Relaxed crystal structures

Lu5Pt9ZnSn4 (I-4), relaxed in r2SCAN:
{"group": "I-4", "cell": {"a": 10.434, "c": 6.667}, "sites": [["Zn", "2a", 0, 0, 0], ["Sn", "8g", 0.3979, 0.2029, 0.003], ["Lu", "2b", 0, 0, 0.5], ["Lu", "8g", 0.3892, 0.1895, 0.5143], ["Pt", "2d", 0, 0.5, 0.75], ["Pt", "8g", 0.1947, 0.0778, 0.2224], ["Pt", "8g", 0.1946, 0.0936, 0.7712]]}

Sc5Pt9ZnSn4 (I-4), relaxed in r2SCAN:
{"group": "I-4", "cell": {"a": 10.187, "c": 6.584}, "sites": [["Zn", "2a", 0, 0, 0], ["Sn", "8g", 0.3986, 0.2009, -0.0031], ["Sc", "2b", 0, 0, 0.5], ["Sc", "8g", 0.3899, 0.1926, 0.5111], ["Pt", "2d", 0, 0.5, 0.75], ["Pt", "8g", 0.1945, 0.078, 0.2254], ["Pt", "8g", 0.1968, 0.0915, 0.7661]]}

K3Pt10Si5 (R32), relaxed in r2SCAN:
{"group": "R32", "cell": {"a": 10.553, "c": 10.022}, "sites": [["K", "9d", 0.6565, 0, 0], ["Pt", "3a", 0, 0, 0], ["Pt", "9e", 0.1958, 0, 0.5], ["Pt", "18f", 0.182, 0.0197, 0.2193], ["Si", "6c", 0, 0, 0.3731], ["Si", "9d", 0.2589, 0, 0]]}

K2MnPt9Si5 (C2), relaxed in r2SCAN:
{"group": "C2", "cell": {"a": 8.911, "b": 10.672, "c": 6.883, "beta": 103.5}, "sites": [["K", "4c", 0.288, 0.672, 0.304], ["Mn", "2a", 0, 0.0049, 0], ["Pt", "2b", 0, 0.7038, 0.5], ["Pt", "4c", 0.5965, 0.8982, 0.3094], ["Pt", "4c", 0.2277, 0.1729, 0.1898], ["Pt", "4c", 0.2957, 0.9158, 0.0495], ["Pt", "4c", 0.1274, 0.9381, 0.3925], ["Si", "4c", 0.3771, 0.0081, 0.3715], ["Si", "2a", 0, 0.2736, 0], ["Si", "4c", 0.1318, 0.8678, 0.7326]]}

Na2MnPt9Si5 (C2), relaxed in r2SCAN:
{"group": "C2", "cell": {"a": 8.803, "b": 10.635, "c": 6.625, "beta": 100.56}, "sites": [["Na", "4c", 0.2832, 0.68, 0.3132], ["Mn", "2a", 0, 0.0182, 0], ["Pt", "2b", 0, 0.7153, 0.5], ["Pt", "4c", 0.5952, 0.9006, 0.3144], ["Pt", "4c", 0.2324, 0.18, 0.1804], ["Pt", "4c", 0.2929, 0.9151, 0.0563], ["Pt", "4c", 0.1288, 0.949, 0.3904], ["Si", "4c", 0.3805, 0.0221, 0.3701], ["Si", "2a", 0, 0.2743, 0], ["Si", "4c", 0.1295, 0.8774, 0.7375]]}

Rb2Ir3Pt7Si5 (C2), relaxed in PBEsol:
{"group": "C2", "cell": {"a": 8.873, "b": 10.491, "c": 6.764, "beta": 101.13}, "sites": [["Rb", "4c", 0.3094, 0.672, 0.3087], ["Pt", "2a", 0, -0.0108, 0], ["Ir", "2b", 0, 0.7049, 0.5], ["Ir", "4c", 0.5977, 0.9064, 0.3033], ["Pt", "4c", 0.2178, 0.1747, 0.2009], ["Pt", "4c", 0.302, 0.927, 0.0508], ["Pt", "4c", 0.1318, 0.9296, 0.3958], ["Si", "4c", 0.379, 0.0117, 0.3782], ["Si", "2a", 0, 0.2772, 0], ["Si", "4c", 0.1249, 0.8656, 0.75]]}

K2MnPt9Si5 (C2), relaxed in PBEsol:
{"group": "C2", "cell": {"a": 8.841, "b": 10.627, "c": 6.807, "beta": 102.76}, "sites": [["K", "4c", 0.2918, 0.672, 0.3073], ["Mn", "2a", 0, 0.0074, 0], ["Pt", "2b", 0, 0.7064, 0.5], ["Pt", "4c", 0.5975, 0.8984, 0.3087], ["Pt", "4c", 0.2274, 0.1725, 0.1886], ["Pt", "4c", 0.2939, 0.9163, 0.052], ["Pt", "4c", 0.1273, 0.9393, 0.3893], ["Si", "4c", 0.3788, 0.0102, 0.3727], ["Si", "2a", 0, 0.2725, 0], ["Si", "4c", 0.1305, 0.869, 0.7359]]}

Ba2Pt9Si5Sb (C2), relaxed in PBEsol:
{"group": "C2", "cell": {"a": 9.09, "b": 10.92, "c": 7.213, "beta": 108.7}, "sites": [["Ba", "4c", 0.264, 0.672, 0.2837], ["Sb", "2a", 0, -0.0022, 0], ["Pt", "2b", 0, 0.6937, 0.5], ["Pt", "4c", 0.5921, 0.8935, 0.3219], ["Pt", "4c", 0.2201, 0.1717, 0.205], ["Pt", "4c", 0.3033, 0.9161, 0.0392], ["Pt", "4c", 0.1213, 0.939, 0.3975], ["Si", "4c", 0.3697, -0.0012, 0.3653], ["Si", "2a", 0, 0.2846, 0], ["Si", "4c", 0.1427, 0.861, 0.7149]]}

BaPt8HgSi8 (P4/m), relaxed in r2SCAN:
{"group": "P4/m", "cell": {"a": 8.383, "c": 4.631}, "sites": [["Ba", "1a", 0, 0, 0], ["Pt", "4j", 0.1889, 0.3376, 0], ["Pt", "4k", 0.1663, 0.6814, 0.5], ["Hg", "1c", 0.5, 0.5, 0], ["Si", "4j", 0.1102, 0.6153, 0], ["Si", "4k", 0.1161, 0.385, 0.5]]}

BaPt8HgSi8 (P1), relaxed in r2SCAN:
{"group": "P1", "cell": {"a": 6.378, "b": 6.387, "c": 9.256, "alpha": 68.47, "beta": 68.55, "gamma": 82.48}, "sites": [["Hg", "1a", 0.0005, 0.0021, -0.0331], ["Ba", "1a", 0.0023, 0.001, 0.3655], ["Pt", "1a", 0.1512, 0.4872, 0.8392], ["Pt", "1a", 0.4799, 0.8501, 0.9161], ["Pt", "1a", 0.8513, 0.5225, 0.1568], ["Pt", "1a", 0.5272, 0.1559, 0.0782], ["Pt", "1a", 0.1529, 0.4894, 0.3411], ["Pt", "1a", 0.4969, 0.8478, 0.4145], ["Pt", "1a", 0.8466, 0.5018, 0.6634], ["Pt", "1a", 0.496, 0.1496, 0.5873], ["Si", "1a", 0.7302, 0.5233, 0.9365], ["Si", "1a", 0.5012, 0.2701, 0.8054], ["Si", "1a", 0.2756, 0.4911, 0.0573], ["Si", "1a", 0.4998, 0.7324, 0.191], ["Si", "1a", 0.7269, 0.4946, 0.4453], ["Si", "1a", 0.5113, 0.2754, 0.3024], ["Si", "1a", 0.2702, 0.496, 0.5591], ["Si", "1a", 0.4889, 0.7257, 0.6967]]}

BaPd2Pt6HgSi8 (P1), relaxed in PBEsol:
{"group": "P1", "cell": {"a": 6.338, "b": 6.347, "c": 9.216, "alpha": 68.36, "beta": 68.42, "gamma": 82.43}, "sites": [["Hg", "1a", 0.0012, 0.0035, -0.0435], ["Ba", "1a", 0.0023, 0.0011, 0.3576], ["Pd", "1a", 0.1464, 0.4872, 0.8411], ["Pd", "1a", 0.4711, 0.8546, 0.9174], ["Pt", "1a", 0.8536, 0.5249, 0.154], ["Pt", "1a", 0.5283, 0.1501, 0.0778], ["Pt", "1a", 0.1518, 0.4894, 0.3402], ["Pt", "1a", 0.4961, 0.8498, 0.4154], ["Pt", "1a", 0.8522, 0.5033, 0.6626], ["Pt", "1a", 0.4944, 0.1478, 0.5897], ["Si", "1a", 0.7261, 0.522, 0.9377], ["Si", "1a", 0.5022, 0.2732, 0.8042], ["Si", "1a", 0.2771, 0.4878, 0.0571], ["Si", "1a", 0.4991, 0.7328, 0.1918], ["Si", "1a", 0.7279, 0.4942, 0.4449], ["Si", "1a", 0.5115, 0.2745, 0.3026], ["Si", "1a", 0.27, 0.4976, 0.5587], ["Si", "1a", 0.4935, 0.7239, 0.6969]]}

BaNi2Pt6HgSi8 (P1), relaxed in PBEsol:
{"group": "P1", "cell": {"a": 6.251, "b": 6.265, "c": 9.074, "alpha": 68.39, "beta": 68.61, "gamma": 83.36}, "sites": [["Hg", "1a", 0.0173, 0.0183, -0.0478], ["Ba", "1a", 0.0036, 0.0012, 0.3642], ["Ni", "1a", 0.1467, 0.485, 0.8434], ["Ni", "1a", 0.4737, 0.8539, 0.9156], ["Pt", "1a", 0.8645, 0.5357, 0.1472], ["Pt", "1a", 0.5322, 0.1544, 0.0731], ["Pt", "1a", 0.1536, 0.4896, 0.3426], ["Pt", "1a", 0.4981, 0.8496, 0.413], ["Pt", "1a", 0.8498, 0.4992, 0.6695], ["Pt", "1a", 0.4888, 0.1386, 0.5963], ["Si", "1a", 0.73, 0.545, 0.9329], ["Si", "1a", 0.4775, 0.2685, 0.812], ["Si", "1a", 0.2815, 0.5014, 0.0477], ["Si", "1a", 0.5036, 0.7385, 0.18], ["Si", "1a", 0.7261, 0.4933, 0.4464], ["Si", "1a", 0.5162, 0.279, 0.3009], ["Si", "1a", 0.2666, 0.4936, 0.5705], ["Si", "1a", 0.4823, 0.7184, 0.7064]]}

KPt7CuHgSi8 (P1), relaxed in r2SCAN:
{"group": "P1", "cell": {"a": 6.317, "b": 6.33, "c": 9.199, "alpha": 68.47, "beta": 68.71, "gamma": 82.41}, "sites": [["Hg", "1a", 0.0063, -0.001, -0.0284], ["K", "1a", 0.0006, 0.0004, 0.3803], ["Pt", "1a", 0.1527, 0.4911, 0.8397], ["Cu", "1a", 0.4729, 0.8575, 0.9164], ["Pt", "1a", 0.8454, 0.5218, 0.1568], ["Pt", "1a", 0.5194, 0.1421, 0.0782], ["Pt", "1a", 0.1529, 0.4929, 0.3375], ["Pt", "1a", 0.4979, 0.8509, 0.4138], ["Pt", "1a", 0.8479, 0.5043, 0.6626], ["Pt", "1a", 0.496, 0.1414, 0.5959], ["Si", "1a", 0.7238, 0.5098, 0.9405], ["Si", "1a", 0.5042, 0.2701, 0.8047], ["Si", "1a", 0.2751, 0.4839, 0.0598], ["Si", "1a", 0.492, 0.7303, 0.1948], ["Si", "1a", 0.7267, 0.4962, 0.4446], ["Si", "1a", 0.5114, 0.2698, 0.3056], ["Si", "1a", 0.2709, 0.4968, 0.5581], ["Si", "1a", 0.4928, 0.7266, 0.6954]]}

BaPd2Pt6HgSi8 (P1), relaxed in r2SCAN:
{"group": "P1", "cell": {"a": 6.377, "b": 6.384, "c": 9.24, "alpha": 68.43, "beta": 68.51, "gamma": 82.34}, "sites": [["Hg", "1a", 0.0004, 0.0029, -0.045], ["Ba", "1a", 0.002, 0.0015, 0.3582], ["Pd", "1a", 0.1487, 0.4914, 0.8397], ["Pd", "1a", 0.4741, 0.8533, 0.917], ["Pt", "1a", 0.8508, 0.522, 0.1551], ["Pt", "1a", 0.5249, 0.1514, 0.0783], ["Pt", "1a", 0.1528, 0.4905, 0.3396], ["Pt", "1a", 0.496, 0.8483, 0.4161], ["Pt", "1a", 0.8514, 0.503, 0.6631], ["Pt", "1a", 0.4951, 0.1501, 0.5894], ["Si", "1a", 0.7252, 0.5195, 0.9385], ["Si", "1a", 0.5031, 0.2749, 0.8038], ["Si", "1a", 0.2772, 0.4898, 0.057], ["Si", "1a", 0.4991, 0.7322, 0.1924], ["Si", "1a", 0.7281, 0.494, 0.445], ["Si", "1a", 0.5098, 0.2739, 0.3034], ["Si", "1a", 0.27, 0.4979, 0.5585], ["Si", "1a", 0.4947, 0.7246, 0.6964]]}
